Relaxed structures: Im-3m W(110) on Pnnm Ti2Se(010)

11 cells of W(110) on 2 of Ti2Se(010), with [3-3-1] along [001]; the film is strained by +4.4% and −0.9% in the plane and −1.2% along its normal. The learned potential PET-MAD placed the film on the substrate, for up to three pairs of terminations. DFT then relaxed up to 6 Å on each side of the interface, with the rest of the substrate held and the rest of the film rigid, and the same atoms of each slab alone.

The interface (Se24Ti48W66), relaxed in r2SCAN+rVV10:
138
Lattice="6.8621 0 0 0 11.706 0 0 0 40.32" pbc="T T F"
Se 3.429 9.589 6.982
Se 6.86 9.589 6.982
Ti 3.429 0.247 7.896
Ti 6.86 0.247 7.896
Se 0.001 2.915 7.856
Se 3.432 2.915 7.856
Ti 1.714 4.913 8.056
Ti 5.145 4.913 8.056
Ti 3.429 7.254 8.101
Ti 6.861 7.254 8.101
Ti 1.716 9.982 8.892
Ti 5.147 9.982 8.892
Ti 1.717 1.712 9.465
Ti 5.148 1.712 9.465
Ti 0 4.497 10.188
Ti 3.432 4.497 10.188
Ti 1.717 6.836 10.193
Ti 5.148 6.836 10.193
Se 0.001 8.696 10.408
Se 3.432 8.696 10.408
Ti 3.429 11.366 10.721
Ti 6.86 11.366 10.721
Se 0.001 2.196 11.333
Se 3.432 2.196 11.333
Se 1.714 5.067 12.103
Se 5.145 5.067 12.103
Ti 1.715 9.481 12.106
Ti 5.146 9.481 12.106
Ti 0 6.928 12.568
Ti 3.431 6.928 12.568
Ti 1.716 1.075 12.907
Ti 5.147 1.075 12.907
Ti 0 3.646 13.384
Ti 3.431 3.646 13.384
Se 0 10.912 13.376
Se 3.431 10.912 13.376
Se 1.716 8.041 14.186
Se 5.147 8.041 14.186
Ti 1.716 5.505 14.783
Ti 5.147 5.505 14.783
Se 1.716 2.868 15.115
Se 5.147 2.868 15.115
Ti 0 1.004 15.252
Ti 3.431 1.004 15.252
Ti 1.716 10.363 15.283
Ti 5.147 10.363 15.283
Ti 0.005 7.593 16.12
Ti 3.438 7.588 16.124
Ti 0.005 4.193 16.598
Ti 3.432 4.172 16.602
Ti 1.71 1.255 17.367
Ti 5.141 1.305 17.358
Ti 0.002 10.676 17.479
Ti 3.447 10.656 17.475
Se 1.707 8.838 17.754
Se 5.175 8.821 17.766
Ti 1.71 6.179 17.85
Ti 5.151 6.214 17.942
Se 1.713 3.596 18.432
Se 5.153 3.687 18.43
Se 3.456 0.708 19.272
Se 6.825 0.763 19.257
Ti 3.457 8.251 19.595
Ti 0.016 8.338 19.87
Ti 0.048 4.801 20.009
Ti 5.191 10.603 20.018
Ti 1.721 10.682 20.078
Ti 3.353 4.58 20.184
Se 1.766 6.595 20.366
Ti 1.688 2.096 20.479
Ti 5.092 2.28 20.452
Se 5.118 6.485 20.497
W 2.27 9.107 22.341
W 4.74 8.125 22.391
W 6.627 10.091 22.392
W 3.48 2.727 22.539
W 0.96 3.692 22.484
W 5.352 4.722 22.481
W 0.328 6.906 22.481
W 4.131 11.249 22.456
W 1.642 0.498 22.561
W 6.038 1.489 22.614
W 2.873 5.874 22.555
W 2.549 7.494 24.636
W 0.061 8.535 24.628
W 4.426 9.605 24.641
W 3.804 1.062 24.705
W 1.323 2.15 24.719
W 5.673 3.204 24.712
W 3.175 4.281 24.699
W 0.677 5.342 24.665
W 5.048 6.419 24.665
W 1.929 10.631 24.663
W 6.302 11.689 24.704
W 1.619 0.537 26.889
W 5.989 1.606 26.888
W 3.491 2.67 26.896
W 0.994 3.752 26.884
W 5.357 4.816 26.874
W 2.862 5.879 26.874
W 0.374 6.942 26.866
W 4.741 7.997 26.857
W 2.244 9.052 26.865
W 6.61 10.117 26.879
W 4.111 11.176 26.879
W 6.296 0.016 29.087
W 3.801 1.08 29.087
W 1.306 2.144 29.087
W 5.673 3.208 29.087
W 3.177 4.272 29.087
W 0.682 5.337 29.087
W 5.049 6.401 29.087
W 2.554 7.465 29.087
W 0.058 8.529 29.087
W 4.425 9.593 29.087
W 1.93 10.658 29.087
W 1.619 0.546 31.291
W 5.986 1.61 31.291
W 3.49 2.674 31.291
W 0.995 3.738 31.291
W 5.362 4.803 31.291
W 2.866 5.867 31.291
W 0.371 6.931 31.291
W 4.738 7.995 31.291
W 2.243 9.059 31.291
W 6.609 10.124 31.291
W 4.114 11.188 31.291
W 6.295 0.013 33.408
W 3.799 1.077 33.408
W 1.304 2.141 33.408
W 5.671 3.205 33.408
W 3.175 4.269 33.408
W 0.68 5.334 33.408
W 5.047 6.398 33.408
W 2.552 7.462 33.408
W 0.056 8.526 33.408
W 4.423 9.59 33.408
W 1.928 10.655 33.408

The strained slab of Im-3m W(110) alone (W66), relaxed in r2SCAN+rVV10:
66
Lattice="6.8621 0 0 0 11.706 0 0 0 24" pbc="T T F"
W 1.637 0.566 6.548
W 6.004 1.63 6.549
W 3.508 2.694 6.548
W 1.013 3.758 6.548
W 5.38 4.822 6.549
W 2.884 5.886 6.548
W 0.39 6.95 6.549
W 4.756 8.015 6.549
W 2.261 9.079 6.549
W 6.628 10.143 6.549
W 4.132 11.207 6.549
W 6.315 0.034 8.675
W 3.819 1.098 8.675
W 1.324 2.163 8.675
W 5.691 3.227 8.675
W 3.195 4.291 8.675
W 0.7 5.355 8.675
W 5.067 6.419 8.675
W 2.572 7.484 8.675
W 0.076 8.548 8.675
W 4.443 9.612 8.675
W 1.948 10.676 8.675
W 1.636 0.567 10.899
W 6.003 1.631 10.899
W 3.508 2.695 10.899
W 1.012 3.759 10.899
W 5.379 4.823 10.899
W 2.884 5.887 10.899
W 0.388 6.952 10.899
W 4.755 8.016 10.899
W 2.26 9.08 10.899
W 6.627 10.144 10.899
W 4.131 11.208 10.899
W 6.315 0.035 13.105
W 3.82 1.099 13.105
W 1.324 2.164 13.105
W 5.691 3.228 13.105
W 3.196 4.292 13.105
W 0.7 5.356 13.105
W 5.067 6.42 13.105
W 2.572 7.484 13.105
W 0.076 8.549 13.105
W 4.443 9.613 13.105
W 1.948 10.677 13.105
W 1.637 0.565 15.309
W 6.004 1.629 15.309
W 3.509 2.694 15.309
W 1.013 3.758 15.309
W 5.38 4.822 15.309
W 2.885 5.886 15.309
W 0.39 6.95 15.309
W 4.756 8.015 15.309
W 2.261 9.079 15.309
W 6.628 10.143 15.309
W 4.133 11.207 15.309
W 6.313 0.032 17.425
W 3.818 1.097 17.425
W 1.322 2.161 17.425
W 5.689 3.225 17.425
W 3.194 4.289 17.425
W 0.699 5.353 17.425
W 5.065 6.417 17.425
W 2.57 7.482 17.425
W 0.075 8.546 17.425
W 4.441 9.61 17.425
W 1.946 10.674 17.425

The interface (Se24Ti48W66), relaxed in r2SCAN+rVV10:
138
Lattice="6.8621 0 0 0 11.706 0 0 0 40.32" pbc="T T F"
Se 1.715 5.044 7.058
Se 5.146 5.044 7.058
Ti 1.711 9.221 7.204
Ti 5.142 9.221 7.204
Ti 0.001 6.844 7.789
Ti 3.432 6.844 7.789
Ti 1.716 1.283 8.102
Ti 5.147 1.283 8.102
Se 3.429 11.002 8.121
Se 6.86 11.002 8.121
Ti 3.43 3.64 8.401
Ti 6.861 3.64 8.401
Se 1.717 8.017 9.274
Se 5.148 8.017 9.274
Ti 1.716 5.486 9.77
Ti 5.147 5.486 9.77
Ti 0 0.989 10.214
Ti 3.431 0.989 10.214
Se 1.716 2.876 10.15
Se 5.147 2.876 10.15
Ti 1.716 10.375 10.209
Ti 5.147 10.375 10.209
Ti 0.001 7.522 11.104
Ti 3.432 7.522 11.104
Ti 3.43 4.165 11.642
Ti 6.861 4.165 11.642
Ti 1.716 1.343 12.409
Ti 5.147 1.343 12.409
Ti 0 10.702 12.44
Ti 3.431 10.702 12.44
Se 1.716 8.838 12.577
Se 5.147 8.838 12.577
Ti 1.716 6.201 12.909
Ti 5.147 6.201 12.909
Se 1.716 3.665 13.506
Se 5.147 3.665 13.506
Se 0 0.794 14.316
Se 3.431 0.794 14.316
Ti 0 8.06 14.308
Ti 3.431 8.06 14.308
Ti 1.716 10.631 14.785
Ti 5.147 10.631 14.785
Ti 0 4.778 15.124
Ti 3.431 4.778 15.124
Ti 5.152 2.217 15.55
Ti 1.707 2.21 15.552
Se 1.713 6.637 15.621
Se 5.139 6.638 15.629
Se 3.427 9.497 16.402
Se 6.858 9.479 16.404
Ti 3.438 0.337 16.927
Ti 6.861 0.343 16.922
Se 3.421 3.057 17.227
Se 6.856 3.074 17.235
Ti 1.692 4.902 17.563
Ti 5.121 4.914 17.579
Ti 3.404 7.201 17.568
Ti 6.854 7.172 17.586
Ti 5.169 10.032 18.24
Ti 1.672 9.992 18.251
Ti 1.681 1.645 18.624
Ti 5.206 1.721 18.645
Ti 6.83 4.707 19.849
Se 3.444 8.772 19.773
Ti 3.231 4.525 19.894
Ti 1.673 6.939 19.884
Ti 5.008 6.769 19.963
Se 6.793 8.802 19.997
Ti 3.407 11.3 20.104
Ti 6.815 11.399 20.096
Se 3.477 2.1 20.324
Se 0.064 2.25 20.475
W 1.553 9.222 22.243
W 4.787 4.973 22.342
W 2.242 5.91 22.28
W 6.577 7.004 22.265
W 4.028 8.133 22.341
W 1.005 0.673 22.427
W 5.311 1.634 22.396
W 5.931 10.197 22.392
W 0.39 3.842 22.462
W 2.902 2.842 22.573
W 3.453 11.289 22.599
W 4.407 6.531 24.523
W 1.887 7.589 24.505
W 6.271 8.64 24.54
W 5.67 0.131 24.582
W 0.659 2.257 24.607
W 5.055 3.335 24.589
W 2.547 4.435 24.608
W 0.052 5.48 24.566
W 3.752 9.662 24.588
W 1.255 10.742 24.572
W 3.161 1.203 24.653
W 0.967 0.659 26.797
W 5.343 1.739 26.788
W 2.845 2.81 26.799
W 0.356 3.875 26.789
W 4.722 4.935 26.778
W 2.226 6.007 26.778
W 6.583 7.056 26.765
W 4.081 8.105 26.77
W 1.586 9.165 26.772
W 5.952 10.224 26.779
W 3.466 11.294 26.789
W 5.649 0.135 28.992
W 3.154 1.199 28.992
W 0.658 2.263 28.992
W 5.025 3.328 28.992
W 2.53 4.392 28.992
W 0.035 5.456 28.992
W 4.402 6.52 28.992
W 1.906 7.584 28.992
W 6.273 8.648 28.992
W 3.778 9.713 28.992
W 1.282 10.777 28.992
W 0.972 0.665 31.196
W 5.338 1.729 31.196
W 2.843 2.793 31.196
W 0.348 3.858 31.196
W 4.715 4.922 31.196
W 2.219 5.986 31.196
W 6.586 7.05 31.196
W 4.091 8.114 31.196
W 1.595 9.179 31.196
W 5.962 10.243 31.196
W 3.467 11.307 31.196
W 5.647 0.132 33.313
W 3.152 1.196 33.313
W 0.657 2.26 33.313
W 5.023 3.325 33.313
W 2.528 4.389 33.313
W 0.033 5.453 33.313
W 4.4 6.517 33.313
W 1.904 7.581 33.313
W 6.271 8.646 33.313
W 3.776 9.71 33.313
W 1.28 10.774 33.313
